Relaxed point defects in Y10SbGe5 (Amm2)

Each is one defect in a periodic cell, named by the atoms that it adds and removes. Nearby atoms may have rearranged, and its site needn't be the most stable one. Unless it was free, the lattice is the bulk crystal's, which may come from another functional.

One interstitial N atom (Ge15NSb3Y30), relaxed in r2SCAN with the lattice free:
49
Lattice="-0.0059 0 -8.5454 0.003 7.4259 4.2727 19.2919 14.8518 17.104" pbc="T T T"
Y 0.004 0.006 -6.525
Y 0.015 5.577 -5.254
Y 1.652 2.539 -4.296
Y 3.238 5.627 -3.23
Ge 0.039 4.509 -2.583
Ge 3.241 2.901 -1.688
Y 0.018 1.861 -0.981
Ge 3.247 7.432 -0.929
Y 1.655 4.899 -0.023
Y 4.835 4.89 -0.025
Y 4.835 9.973 -0.025
Sb 0.025 7.432 0.916
Sb 6.458 7.432 0.915
Ge 0.042 2.929 1.69
Ge 6.465 11.939 1.684
Y 3.244 7.432 2.189
Ge 3.244 4.536 2.584
Ge 9.661 10.331 2.577
Y 6.468 5.571 3.284
Y 6.468 9.293 3.284
Y 8.089 12.327 4.245
Y 11.272 12.282 4.245
Y 3.244 9.237 5.315
Y 9.695 9.224 5.311
Ge 6.468 10.351 5.957
Ge 12.911 10.384 5.977
Y 6.463 7.432 6.297
Y 9.7 14.858 6.462
Ge 9.664 11.959 6.849
Y 13.035 13.106 7.615
Y 13.035 16.61 7.615
Y 8.092 9.963 8.518
Y 11.275 10.008 8.518
N 14.504 14.858 8.547
Y 9.698 13.066 9.584
Y 15.991 13.145 9.55
Y 15.991 16.571 9.55
Ge 12.913 11.906 10.249
Y 13.022 14.858 10.49
Ge 16.105 19.354 11.125
Ge 9.684 14.858 11.895
Ge 16.113 14.858 11.944
Y 14.522 12.332 12.806
Y 14.522 17.384 12.806
Y 17.691 17.405 12.802
Sb 12.853 14.858 13.685
Y 16.003 14.858 15.134
Ge 16.108 17.788 15.398
Y 17.694 19.737 17.075
